Relaxed structures from a DFT study of an O vacancy holding one H in amorphous Ga2O3

They can include metastable forms and reference structures, such as a clean host or a free molecule. Learned potentials proposed many of the starting structures, and made any amorphous part.

A periodic cell (72 Ga, 1 H and 107 O atoms, charge -1), relaxed in HSE06:
180
Lattice="12.9476 0 0 0 12.9476 0 0 0 12.9476" pbc="T T T"
Ga 2.2 1.068 0.097
Ga 2.003 8.765 0.068
O 12.115 5.975 0.236
O 2.657 7.057 0.224
O 10.533 0.412 0.31
Ga 9.142 4.748 0.449
Ga 12.366 10.2 0.366
O 5.984 11.527 0.45
Ga 6.464 5.92 0.478
O 4.262 9.56 0.533
O 0.448 0.89 0.704
Ga 7.005 2.493 0.871
O 0.158 3.572 0.946
Ga 6.199 9.439 0.948
O 10.39 3.538 0.999
O 7.415 4.387 1.004
O 8.175 9.616 0.982
O 3.602 3.836 1.097
Ga 3.266 11.031 1.096
Ga 10.063 1.796 1.424
Ga 3.492 5.696 1.42
O 9.374 6.293 1.432
O 6.761 7.45 1.412
O 1.715 10.015 1.408
O 5.622 1.422 1.602
Ga 11.155 6.796 1.569
O 10.467 8.525 1.582
O 2.72 1.468 1.84
Ga 8.521 7.932 1.877
Ga 5.656 12.53 1.95
O 11.922 10.786 2.061
O 8.357 1.928 2.174
Ga 0.195 1.817 2.284
Ga 4.21 2.558 2.297
Ga 0.392 4.747 2.317
O 1.971 5.667 2.528
O 3.919 12.009 2.551
O 11.324 1.584 2.773
O 6.029 9.909 2.76
O 4.446 6.203 2.947
O 12.068 6.003 2.965
Ga 10.638 9.764 2.97
O 5.595 3.565 3.207
O 3.234 8.628 3.222
O 6.981 12.311 3.206
O 0.917 0.303 3.352
Ga 0.117 11.557 3.438
Ga 2.802 0.398 3.481
O 0.411 3.253 3.499
Ga 1.58 9.586 3.454
Ga 7.802 0.946 3.576
O 8.309 8.529 3.648
O 9.345 10.935 3.643
Ga 5.78 5.286 3.828
Ga 2.72 6.842 3.827
Ga 7.536 10.442 3.796
Ga 4.831 9.106 3.869
O 3.854 1.895 4.025
O 1.118 7.871 3.987
O 11.305 8.526 4.14
O 7.544 5.755 4.249
Ga 10.65 2.089 4.413
O 9.963 3.757 4.428
Ga 12.595 6.988 4.479
O 9.382 0.76 4.593
O 11.683 11.932 4.638
O 5.663 7.725 4.829
O 6.953 1.838 4.958
Ga 5.285 2.719 4.973
Ga 7.593 7.502 5.013
Ga 8.877 4.886 5.248
Ga 0.162 3.443 5.291
O 0.515 5.376 5.34
Ga 9.847 11.801 5.257
O 4.352 9.989 5.437
O 2.861 12.812 5.372
O 3.045 6.117 5.504
H 1.788 9.946 5.495
O 6.93 10.18 5.52
O 5.446 4.598 5.562
O 12.02 1.68 5.731
O 9.385 6.806 5.806
Ga 10.527 8.343 5.797
Ga 2.854 10.982 5.961
O 1.774 3.077 6.145
O 12.038 7.369 6.238
O 10.047 10.02 6.249
O 8.147 12.37 6.166
Ga 12.251 12.771 6.187
Ga 8.19 1.228 6.282
Ga 2.704 1.46 6.429
Ga 5.527 8.854 6.435
O 4.465 2.036 6.574
O 11.908 4.012 6.625
Ga 1.971 4.986 6.589
Ga 4.548 5.825 6.553
O 7.237 7.864 6.835
O 0.666 11.84 6.791
O 9.557 2.218 6.977
Ga 6.929 11.338 7.039
O 8.398 4.749 7.052
Ga 12.239 5.777 7.129
O 10.645 12.405 7.059
O 4.641 7.43 7.447
Ga 11.261 2.592 7.5
O 7.201 1.979 7.685
O 3.501 4.796 7.711
Ga 9.148 6.378 7.764
O 3.109 11.033 7.814
Ga 5.51 1.451 7.949
O 5.805 9.991 7.921
Ga 10.065 10.869 7.905
O 5.665 12.556 7.925
O 0.892 5.62 8.028
O 1.978 0.927 8.106
Ga 8.52 3.262 8.242
O 10.88 5.922 8.309
O 9.431 8.211 8.334
Ga 7.683 8.962 8.265
O 8.261 10.721 8.339
Ga 1.617 12.026 8.31
O 12.2 1.696 8.826
Ga 4.624 11.306 8.877
O 10.25 3.423 9.108
Ga 5.156 7.145 9.167
Ga 3.739 3.922 9.287
O 5.539 5.361 9.348
O 4.569 2.245 9.362
O 11.025 10.195 9.357
Ga 1.015 1.764 9.511
O 1.81 3.425 9.481
O 8.696 5.884 9.53
O 6.756 7.977 9.525
O 0.75 11.33 9.745
O 7.503 3.4 9.845
Ga 0.884 5.003 9.777
Ga 10.343 8.534 9.913
O 3.357 12.411 10.026
Ga 10.75 1.894 10.126
Ga 10.532 5.287 10.076
Ga 7.157 5.139 10.188
O 9.004 1.203 10.3
O 11.327 7.221 10.604
O 4.141 7.717 10.597
O 5.319 10.758 10.553
Ga 11.978 11.221 10.614
Ga 4.223 0.937 10.698
O 12.301 4.767 10.72
O 11.167 12.869 10.799
O 6.051 0.513 10.872
O 1.393 6.449 10.859
Ga 7.286 1.993 11.004
O 3.508 4.651 10.985
O 1.08 0.823 11.104
Ga 7.397 7.888 11.22
O 8.967 8.772 11.163
Ga 1.917 11.61 11.229
Ga 3.197 6.412 11.517
Ga 4.459 9.389 11.534
O 2.588 9.794 11.526
Ga 6.445 11.807 11.638
O 11.671 2.338 11.654
Ga 12.73 6.954 11.742
O 8.306 11.617 11.744
Ga 9.355 0.217 11.849
O 9.986 4.726 11.776
O 7.288 6.142 11.766
O 3.457 1.968 11.986
O 6.237 8.939 12.101
O 10.914 10.325 12.142
Ga 12.314 0.637 12.201
O 6.045 3.056 12.161
O 0.175 11.48 12.182
Ga 4.329 3.653 12.349
Ga 9.142 10.098 12.458
O 8.074 1.526 12.617
Ga 11.751 4.005 12.566
O 0.166 8.555 12.712
O 2.863 12.279 12.749
O 4.754 5.699 12.911

A periodic cell (72 Ga and 108 O atoms), relaxed in r2SCAN:
180
Lattice="12.9476 0 0 0 12.9476 0 0 0 12.9476" pbc="T T T"
Ga 2.047 8.78 0.037
Ga 2.188 1.065 0.071
O 2.643 7.049 0.22
O 12.176 5.974 0.267
O 10.519 0.408 0.374
Ga 12.251 10.073 0.438
O 5.955 11.484 0.439
Ga 9.198 4.859 0.519
Ga 6.433 5.896 0.458
O 4.22 9.542 0.49
O 0.451 0.863 0.746
Ga 7.04 2.548 0.924
Ga 6.154 9.442 0.936
O 0.18 3.559 0.961
O 8.211 9.523 1.034
O 10.42 3.609 1.074
O 3.614 3.824 1.066
O 7.474 4.466 1.067
Ga 3.326 11.074 1.075
Ga 10.068 1.844 1.445
Ga 3.492 5.685 1.39
O 9.457 6.503 1.427
O 6.63 7.424 1.446
O 10.949 8.773 1.434
O 5.648 1.405 1.541
Ga 11.272 6.961 1.54
O 1.768 10.006 1.466
O 2.782 1.449 1.793
Ga 5.687 12.539 1.927
Ga 8.335 7.875 1.971
Ga 0.179 1.936 2.245
O 8.38 1.997 2.226
O 12.142 10.852 2.206
Ga 4.266 2.56 2.251
Ga 0.361 4.81 2.297
O 1.976 5.661 2.507
O 3.954 12.023 2.556
O 6.011 9.922 2.74
O 11.335 1.574 2.792
O 4.479 6.016 2.949
O 12.096 6.1 2.963
O 3.406 8.375 3.008
Ga 10.749 9.831 2.993
O 5.757 3.467 3.14
Ga 1.842 9.329 3.217
O 7.043 12.311 3.153
O 0.931 0.514 3.399
Ga 2.829 0.468 3.466
O 0.352 3.342 3.509
Ga 0.082 11.861 3.47
Ga 7.834 0.951 3.586
O 9.374 10.925 3.645
O 8.269 8.542 3.695
Ga 5.878 5.181 3.769
Ga 2.815 6.704 3.838
Ga 7.526 10.474 3.782
Ga 4.819 9.117 3.862
O 3.865 1.983 3.991
O 1.239 7.852 4.078
O 11.282 8.509 4.133
O 7.591 5.766 4.226
O 1.526 10.828 4.186
O 9.986 3.745 4.439
Ga 10.683 2.072 4.451
Ga 12.638 7.031 4.509
O 9.405 0.742 4.623
O 11.692 11.94 4.716
O 5.61 7.734 4.833
O 6.954 1.763 4.993
Ga 5.316 2.682 4.967
Ga 7.541 7.49 5.046
Ga 0.143 3.486 5.302
Ga 8.912 4.884 5.27
Ga 9.854 11.793 5.283
O 2.877 0.005 5.355
O 0.505 5.423 5.383
O 3.931 9.82 5.38
O 6.661 10.285 5.423
O 5.521 4.545 5.527
O 3.089 6.033 5.515
O 12.05 1.65 5.791
O 9.365 6.803 5.838
Ga 10.502 8.34 5.806
Ga 2.594 11.144 5.806
O 1.755 3.115 6.154
O 8.175 12.316 6.19
Ga 8.212 1.186 6.313
O 12.039 7.412 6.263
O 9.995 10.019 6.255
Ga 12.296 12.737 6.279
Ga 5.348 8.845 6.426
Ga 2.694 1.53 6.455
Ga 4.603 5.739 6.55
O 4.468 2.072 6.584
O 11.886 4.02 6.642
Ga 1.983 4.985 6.625
O 0.783 11.733 6.72
O 7.166 7.938 6.805
O 9.575 2.195 7.002
Ga 6.863 11.328 7.004
O 8.406 4.734 7.073
Ga 12.256 5.796 7.134
O 10.693 12.376 7.135
O 4.608 7.363 7.44
Ga 11.281 2.579 7.529
O 7.219 1.943 7.709
O 3.529 4.746 7.714
O 3.064 11.008 7.683
Ga 9.174 6.351 7.792
Ga 5.514 1.443 7.941
O 5.707 9.975 7.876
Ga 10.017 10.851 7.937
O 5.634 12.547 7.896
O 1.902 0.919 8.079
O 0.906 5.621 8.051
Ga 8.53 3.236 8.264
O 10.908 5.928 8.338
O 9.415 8.199 8.328
Ga 7.659 8.946 8.255
O 8.193 10.709 8.333
Ga 1.656 12.006 8.34
Ga 4.563 11.275 8.8
O 12.186 1.659 8.865
O 10.256 3.417 9.148
Ga 5.149 7.108 9.157
Ga 3.73 3.875 9.289
O 5.561 5.333 9.348
O 4.563 2.205 9.36
O 10.99 10.18 9.383
Ga 0.995 1.731 9.544
O 1.801 3.385 9.474
O 6.733 7.977 9.515
O 8.711 5.884 9.563
O 0.695 11.346 9.739
Ga 0.896 4.973 9.79
O 7.509 3.381 9.861
Ga 10.339 8.501 9.914
O 3.297 12.377 9.949
Ga 10.546 5.282 10.105
Ga 10.735 1.869 10.166
Ga 7.169 5.119 10.212
O 8.983 1.174 10.333
O 5.296 10.766 10.503
O 11.331 7.208 10.643
O 4.15 7.709 10.591
Ga 4.205 0.876 10.669
O 12.314 4.747 10.748
Ga 11.937 11.197 10.664
O 1.42 6.428 10.845
O 11.151 12.864 10.847
O 6.038 0.507 10.902
Ga 7.286 1.988 11.045
O 3.502 4.623 10.971
O 1.078 0.792 11.147
Ga 7.388 7.882 11.206
O 8.962 8.753 11.161
Ga 1.845 11.586 11.246
Ga 3.218 6.394 11.518
Ga 4.457 9.393 11.48
O 2.578 9.796 11.484
Ga 6.43 11.779 11.615
O 11.652 2.322 11.708
Ga 12.777 6.94 11.74
O 10.001 4.759 11.826
O 7.296 6.147 11.781
O 8.284 11.598 11.79
Ga 9.34 0.202 11.902
O 3.468 1.941 11.952
O 6.256 8.978 12.088
O 6.092 3.12 12.196
O 10.864 10.372 12.165
O 0.146 11.406 12.237
Ga 12.283 0.6 12.268
Ga 4.334 3.616 12.319
Ga 9.111 10.059 12.475
Ga 11.753 4.008 12.579
O 8.092 1.547 12.666
O 0.224 8.552 12.674
O 2.863 12.269 12.717
O 4.733 5.711 12.865

A periodic cell (72 Ga, 1 H and 107 O atoms, charge +1), relaxed in r2SCAN:
180
Lattice="12.9476 0 0 0 12.9476 0 0 0 12.9476" pbc="T T T"
Ga 1.957 8.751 0.164
O 12.196 5.985 0.321
O 2.589 7.043 0.291
O 10.44 0.403 0.378
O 6.012 11.609 0.381
Ga 6.42 5.858 0.497
O 4.272 9.637 0.501
Ga 12.138 10.114 0.465
Ga 9.227 4.841 0.591
O 0.313 0.799 0.803
Ga 6.226 9.749 0.84
Ga 7.013 2.55 0.882
O 0.297 3.641 0.9
O 8.212 9.559 0.951
O 3.732 3.885 1.06
O 7.482 4.433 1.102
Ga 3.275 11.096 1.068
O 10.467 3.586 1.154
O 5.542 1.463 1.386
Ga 3.531 5.713 1.413
O 9.486 6.526 1.41
Ga 10.076 1.824 1.491
Ga 11.288 7.034 1.546
O 10.893 8.832 1.512
O 2.503 1.699 1.644
O 6.682 7.348 1.58
O 1.831 9.979 1.602
Ga 8.413 7.951 1.925
Ga 5.634 12.648 1.874
Ga 0.681 2.09 2.141
O 11.923 11.054 2.129
O 8.343 1.936 2.201
Ga 4.151 2.494 2.215
Ga 0.359 4.917 2.246
O 3.907 12.16 2.436
O 2.063 5.619 2.6
O 6.023 9.687 2.678
O 11.34 1.346 2.836
O 4.814 6.024 2.772
O 12.185 6.251 2.969
Ga 5.361 7.914 2.993
Ga 12.292 12.626 3.018
O 3.527 8.195 3.13
Ga 10.717 9.919 3.067
O 6.95 12.282 3.1
O 5.644 3.365 3.168
O 0.924 0.543 3.39
O 0.28 3.418 3.449
Ga 2.181 9.445 3.368
Ga 7.803 0.889 3.579
Ga 2.738 0.172 3.684
O 8.335 8.51 3.68
O 9.265 10.944 3.676
Ga 6.027 5.038 3.795
Ga 7.402 10.414 3.779
O 3.868 1.701 3.875
Ga 2.615 6.75 3.964
O 7.756 5.606 4.203
O 1.263 8.057 4.173
O 11.288 8.613 4.209
O 2.191 10.991 4.263
O 10.138 3.72 4.402
Ga 10.707 2.015 4.491
Ga 12.636 7.21 4.542
O 9.36 0.75 4.637
O 5.831 7.461 4.718
O 11.622 12.002 4.659
Ga 5.246 2.563 4.914
O 6.912 1.699 4.979
Ga 7.713 7.363 5.027
Ga 0.124 3.657 5.24
Ga 9.044 4.799 5.296
Ga 9.781 11.79 5.31
O 0.536 5.558 5.365
O 6.541 10.328 5.403
O 5.566 4.438 5.517
O 3.147 5.965 5.487
O 2.688 0.157 5.585
H 3.968 9.302 5.699
O 12.046 1.664 5.826
O 9.45 6.772 5.845
Ga 10.494 8.385 5.888
Ga 2.284 11.346 6.024
O 1.701 3.231 6.149
Ga 5.401 8.817 6.182
O 8.124 12.318 6.204
Ga 8.191 1.19 6.312
O 12.063 7.508 6.328
O 9.96 10.058 6.285
Ga 12.232 12.746 6.255
Ga 4.684 5.67 6.504
Ga 2.607 1.689 6.597
O 4.42 2.099 6.563
O 11.883 4.104 6.622
Ga 2.001 5.054 6.678
O 7.23 8.042 6.689
O 0.656 11.767 6.908
O 9.564 2.237 6.971
Ga 6.816 11.316 7.002
O 8.44 4.743 7.07
O 10.637 12.407 7.132
Ga 12.261 5.876 7.167
O 4.776 7.271 7.366
Ga 11.283 2.635 7.504
O 7.2 1.944 7.701
O 3.559 4.758 7.712
O 2.99 11.004 7.704
Ga 9.183 6.346 7.825
O 5.696 9.931 7.839
Ga 5.487 1.449 7.904
O 5.572 12.543 7.879
Ga 9.963 10.898 7.966
O 0.916 5.709 8.071
O 1.864 1.013 8.194
Ga 7.597 8.95 8.229
Ga 8.514 3.246 8.257
O 9.39 8.196 8.303
O 10.921 5.964 8.386
O 8.15 10.717 8.358
Ga 1.689 12.114 8.513
Ga 4.564 11.199 8.754
O 12.155 1.729 8.88
O 10.234 3.461 9.141
Ga 5.125 7.091 9.124
O 4.531 2.233 9.315
Ga 3.821 3.974 9.325
O 5.509 5.305 9.446
O 10.967 10.194 9.373
O 1.802 3.478 9.468
O 6.728 7.92 9.495
Ga 0.935 1.874 9.606
O 8.698 5.875 9.597
O 7.486 3.396 9.832
Ga 0.91 5.051 9.818
O 0.673 11.347 9.811
Ga 10.326 8.502 9.884
O 3.231 12.338 9.926
Ga 10.532 5.293 10.146
Ga 10.696 1.913 10.153
O 8.958 1.201 10.302
Ga 7.153 5.112 10.277
O 5.235 10.749 10.506
Ga 4.147 0.875 10.573
O 4.124 7.716 10.562
O 11.296 7.234 10.699
Ga 11.894 11.209 10.675
O 5.99 0.53 10.805
O 12.318 4.779 10.773
O 1.414 6.492 10.893
O 11.118 12.882 10.856
Ga 7.236 2.002 10.994
O 3.456 4.636 11.03
O 8.92 8.764 11.096
O 0.986 0.931 11.207
Ga 7.364 7.865 11.194
Ga 1.791 11.43 11.322
Ga 4.434 9.356 11.512
Ga 6.405 11.824 11.506
Ga 3.231 6.425 11.573
O 2.527 9.702 11.579
O 11.569 2.351 11.73
O 8.249 11.618 11.691
O 7.319 6.15 11.841
Ga 12.758 6.962 11.773
Ga 9.286 0.233 11.876
O 3.465 1.904 11.908
O 10.017 4.756 11.888
O 6.09 3.201 12.138
O 6.237 8.945 12.11
O 10.827 10.358 12.119
Ga 12.188 0.643 12.288
Ga 4.302 3.558 12.293
O 0.104 11.381 12.272
Ga 9.072 10.087 12.369
O 8.004 1.521 12.617
Ga 11.769 4.023 12.59
O 2.782 12.265 12.694
O 0.142 8.556 12.8
Ga 2.061 1.06 12.876
O 4.728 5.881 12.863

A periodic cell (72 Ga, 1 H and 107 O atoms, charge +1), relaxed in HSE06:
180
Lattice="12.9476 0 0 0 12.9476 0 0 0 12.9476" pbc="T T T"
Ga 1.949 8.737 0.168
O 12.179 5.992 0.307
O 2.61 7.045 0.293
O 10.441 0.436 0.369
O 6.026 11.623 0.378
Ga 6.426 5.851 0.478
O 4.29 9.661 0.492
Ga 12.13 10.102 0.467
Ga 9.229 4.849 0.59
O 0.311 0.816 0.784
Ga 6.233 9.768 0.831
Ga 7.016 2.543 0.87
O 0.282 3.655 0.919
O 8.213 9.542 0.94
O 10.459 3.59 1.148
O 3.737 3.879 1.063
O 7.486 4.427 1.076
Ga 3.27 11.094 1.06
O 5.554 1.468 1.409
Ga 3.536 5.703 1.419
O 9.486 6.529 1.416
Ga 10.075 1.834 1.501
Ga 11.288 7.03 1.547
O 10.909 8.828 1.519
O 2.501 1.706 1.623
O 6.678 7.319 1.588
O 1.849 9.962 1.607
Ga 8.397 7.942 1.925
Ga 5.634 12.649 1.875
Ga 0.692 2.088 2.131
O 11.916 11.057 2.129
O 8.34 1.927 2.196
Ga 4.149 2.488 2.217
Ga 0.37 4.908 2.276
O 3.904 12.162 2.421
O 2.067 5.625 2.604
O 6.045 9.676 2.665
O 11.33 1.343 2.845
O 4.788 6.031 2.799
O 12.197 6.252 2.965
Ga 5.368 7.915 2.991
Ga 12.282 12.627 3.02
O 3.54 8.206 3.141
Ga 10.722 9.917 3.067
O 6.951 12.281 3.095
O 5.613 3.381 3.191
O 0.928 0.526 3.356
Ga 2.191 9.442 3.377
O 0.292 3.403 3.459
Ga 7.801 0.887 3.578
Ga 2.737 0.161 3.685
O 8.338 8.502 3.676
O 9.267 10.929 3.688
Ga 6.002 5.049 3.821
Ga 7.402 10.414 3.78
O 3.868 1.683 3.867
Ga 2.645 6.751 3.962
O 7.739 5.601 4.218
O 1.281 8.049 4.173
O 11.302 8.614 4.205
O 2.214 10.983 4.275
O 10.128 3.71 4.423
Ga 10.699 2.007 4.501
Ga 12.652 7.211 4.538
O 9.351 0.748 4.639
O 5.838 7.466 4.712
O 11.618 12.008 4.66
Ga 5.241 2.558 4.912
O 6.906 1.692 4.974
Ga 7.712 7.365 5.024
Ga 0.131 3.651 5.247
Ga 9.034 4.801 5.294
Ga 9.779 11.784 5.317
O 0.534 5.549 5.369
O 6.54 10.334 5.399
O 5.553 4.439 5.536
O 3.142 5.968 5.497
O 2.659 0.165 5.58
H 3.969 9.294 5.709
O 12.037 1.656 5.831
O 9.445 6.777 5.845
Ga 10.502 8.379 5.873
Ga 2.274 11.355 6.03
O 1.702 3.231 6.157
Ga 5.408 8.819 6.184
O 8.126 12.319 6.208
Ga 8.184 1.188 6.309
O 12.062 7.495 6.314
O 9.978 10.048 6.286
Ga 12.226 12.74 6.26
Ga 4.67 5.668 6.522
Ga 2.601 1.687 6.601
O 4.414 2.082 6.555
O 11.892 4.095 6.624
Ga 1.996 5.056 6.678
O 7.229 8.053 6.68
O 0.656 11.775 6.916
O 9.557 2.228 6.979
Ga 6.818 11.314 7
O 8.449 4.745 7.069
O 10.636 12.391 7.128
Ga 12.262 5.871 7.161
O 4.784 7.268 7.371
Ga 11.272 2.637 7.502
O 7.193 1.953 7.69
O 3.546 4.758 7.721
O 2.992 11.015 7.7
Ga 9.195 6.345 7.822
O 5.698 9.94 7.838
Ga 5.486 1.448 7.896
O 5.579 12.545 7.877
Ga 9.968 10.885 7.964
O 0.912 5.708 8.07
O 1.856 1.015 8.198
Ga 7.6 8.946 8.222
Ga 8.509 3.249 8.253
O 9.387 8.193 8.309
O 8.156 10.706 8.343
O 10.926 5.96 8.379
Ga 1.699 12.117 8.523
Ga 4.569 11.205 8.752
O 12.146 1.748 8.883
O 10.226 3.468 9.133
Ga 5.128 7.095 9.127
O 4.525 2.231 9.302
Ga 3.81 3.968 9.328
O 5.512 5.313 9.438
O 10.966 10.203 9.383
O 1.795 3.486 9.484
O 6.729 7.926 9.492
Ga 0.927 1.882 9.601
O 8.703 5.873 9.588
O 7.486 3.397 9.832
Ga 0.906 5.061 9.816
O 0.68 11.354 9.819
Ga 10.324 8.51 9.883
O 3.246 12.34 9.914
Ga 10.533 5.304 10.145
Ga 10.69 1.936 10.152
O 8.968 1.21 10.31
Ga 7.154 5.118 10.256
O 5.236 10.751 10.511
Ga 4.151 0.875 10.562
O 4.132 7.711 10.57
O 11.305 7.245 10.68
Ga 11.895 11.217 10.689
O 5.992 0.532 10.796
O 12.317 4.8 10.771
O 1.419 6.486 10.901
O 11.128 12.889 10.87
Ga 7.234 2.003 10.991
O 3.473 4.633 11.031
O 8.923 8.763 11.099
O 0.973 0.956 11.204
Ga 7.365 7.871 11.189
Ga 1.781 11.393 11.332
Ga 4.441 9.355 11.515
Ga 6.408 11.831 11.502
Ga 3.239 6.42 11.577
O 2.534 9.685 11.591
O 11.563 2.384 11.72
O 8.251 11.623 11.695
O 7.307 6.154 11.821
Ga 12.752 6.959 11.764
Ga 9.287 0.239 11.878
O 3.468 1.893 11.901
O 10.019 4.776 11.889
O 6.081 3.183 12.141
O 6.241 8.941 12.114
O 10.819 10.366 12.129
Ga 12.179 0.691 12.279
Ga 4.298 3.547 12.297
O 0.109 11.34 12.27
Ga 9.068 10.089 12.365
O 7.995 1.513 12.609
Ga 11.765 4.047 12.597
O 2.763 12.255 12.686
O 0.141 8.542 12.804
Ga 2.057 1.053 12.861
O 4.729 5.864 12.873

A periodic cell (72 Ga, 1 H and 107 O atoms, charge +1), relaxed in r2SCAN:
180
Lattice="12.9476 0 0 0 12.9476 0 0 0 12.9476" pbc="T T T"
Ga 2.116 1.068 0.007
O 2.73 7.07 0.234
Ga 2.043 8.778 0.154
O 12.171 5.999 0.34
O 10.517 0.348 0.382
Ga 12.537 10.254 0.449
O 6.043 11.604 0.389
Ga 9.234 4.74 0.548
Ga 6.519 5.86 0.541
O 4.172 9.698 0.542
O 0.342 0.858 0.811
O 0.337 3.744 0.795
Ga 7.026 2.494 0.893
O 8.131 9.56 0.944
Ga 6.182 9.755 0.864
O 10.523 3.519 1.106
O 3.596 3.834 1.112
O 7.505 4.354 1.086
Ga 3.101 11.093 1.174
Ga 10.085 1.776 1.446
Ga 3.567 5.711 1.413
O 9.411 6.35 1.445
O 1.547 10.098 1.373
O 5.537 1.436 1.462
Ga 11.17 6.943 1.593
O 6.719 7.292 1.699
O 10.434 8.629 1.656
O 2.408 1.617 1.933
Ga 8.507 7.962 1.945
Ga 5.629 12.593 1.895
Ga 0.533 2.286 1.96
O 11.781 10.963 2.021
O 8.38 1.863 2.206
Ga 0.372 5.027 2.169
Ga 4.227 2.582 2.283
O 2.061 5.683 2.538
O 3.901 12.14 2.496
O 6.003 9.703 2.706
O 11.476 1.339 2.81
O 4.74 6.05 2.899
Ga 12.157 12.525 2.908
O 12.192 6.271 2.985
Ga 5.355 7.947 3.053
O 3.522 8.272 3.079
Ga 10.653 9.846 3.054
O 5.743 3.388 3.16
O 6.91 12.249 3.168
O 1.064 12.514 3.252
O 0.289 3.444 3.38
Ga 2.816 0.405 3.502
Ga 7.815 0.84 3.593
O 8.296 8.492 3.738
O 9.238 10.918 3.668
H 1.235 11.626 3.674
Ga 6.043 5.048 3.81
Ga 7.406 10.343 3.811
Ga 2.713 6.76 3.914
O 3.897 1.874 3.962
Ga 2.417 9.549 4.01
O 7.734 5.63 4.236
O 11.428 8.666 4.205
O 10.139 3.666 4.346
O 1.386 7.994 4.326
Ga 10.717 1.971 4.497
O 9.393 0.693 4.608
Ga 12.734 7.214 4.557
O 11.584 11.937 4.582
O 5.801 7.601 4.85
O 6.959 1.711 4.984
Ga 5.321 2.607 4.997
Ga 7.708 7.346 5.098
Ga 0.152 3.634 5.198
Ga 9.11 4.811 5.256
Ga 9.766 11.732 5.311
O 2.689 0.056 5.379
O 0.551 5.494 5.354
O 5.576 4.455 5.544
O 3.171 5.923 5.457
O 3.655 9.682 5.536
O 6.638 10.168 5.503
O 9.573 6.716 5.711
O 12.086 1.566 5.776
Ga 10.567 8.332 5.818
Ga 2.52 11.169 5.929
O 1.736 3.156 6.086
Ga 5.211 8.933 6.184
O 9.907 9.959 6.241
O 8.104 12.296 6.178
Ga 12.26 12.626 6.176
Ga 8.196 1.163 6.327
O 12.122 7.481 6.329
Ga 2.638 1.58 6.5
Ga 4.682 5.718 6.513
O 4.447 2.006 6.593
O 11.889 4.029 6.575
Ga 2.009 5.009 6.638
O 0.738 11.666 6.741
O 9.599 2.158 6.97
O 8.492 4.699 7.015
O 7.494 7.514 6.955
Ga 6.847 11.283 7.048
Ga 12.22 5.824 7.142
O 10.68 12.264 7.086
O 4.753 7.359 7.345
Ga 11.317 2.567 7.48
O 7.211 1.949 7.706
O 3.565 4.773 7.708
Ga 9.056 6.424 7.744
O 5.679 9.884 7.824
O 3.06 11.129 7.767
Ga 9.993 10.743 7.944
Ga 5.509 1.427 7.978
O 0.887 5.627 8.039
O 5.649 12.52 7.951
O 1.868 0.957 8.117
Ga 8.541 3.255 8.231
Ga 7.612 8.877 8.223
O 10.841 5.951 8.3
O 8.157 10.655 8.334
O 9.45 8.266 8.372
Ga 1.598 12.064 8.367
Ga 4.58 11.247 8.842
O 12.196 1.697 8.87
O 10.257 3.429 9.109
Ga 5.145 7.143 9.113
Ga 3.825 3.97 9.32
O 4.56 2.237 9.381
O 5.525 5.349 9.404
O 10.995 10.176 9.41
O 1.839 3.454 9.468
Ga 0.997 1.832 9.565
O 8.684 5.899 9.551
O 6.718 7.989 9.57
O 7.512 3.417 9.834
Ga 0.886 5.009 9.788
O 0.704 11.389 9.78
Ga 10.326 8.499 9.963
Ga 10.723 1.898 10.131
Ga 10.506 5.292 10.063
O 3.325 12.401 10.052
O 8.984 1.189 10.301
Ga 7.162 5.147 10.251
O 4.101 7.722 10.536
O 5.333 10.718 10.529
Ga 4.225 0.929 10.72
O 12.289 4.721 10.71
O 11.301 7.178 10.677
Ga 11.932 11.197 10.665
O 11.129 12.858 10.832
O 6.067 0.531 10.855
O 1.366 6.45 10.888
Ga 7.309 2.019 11.006
O 3.483 4.655 11.025
O 1.06 0.962 11.212
O 8.956 8.763 11.221
Ga 1.928 11.552 11.245
Ga 7.367 7.911 11.267
Ga 3.175 6.434 11.489
Ga 4.413 9.378 11.525
O 2.541 9.755 11.501
Ga 6.496 11.814 11.532
O 11.599 2.306 11.714
O 8.343 11.58 11.747
O 10.012 4.713 11.833
O 7.336 6.159 11.844
Ga 12.736 6.989 11.789
Ga 9.353 0.207 11.865
O 3.503 1.959 12.051
Ga 12.271 0.601 12.226
O 6.098 3.115 12.163
O 6.114 8.817 12.213
O 11.005 10.286 12.204
O 0.185 11.571 12.203
Ga 4.364 3.671 12.36
Ga 11.752 4.018 12.489
Ga 9.228 10.076 12.506
O 8.107 1.546 12.633
O 0.193 8.545 12.768
O 2.826 12.315 12.764
O 4.819 5.67 12.928
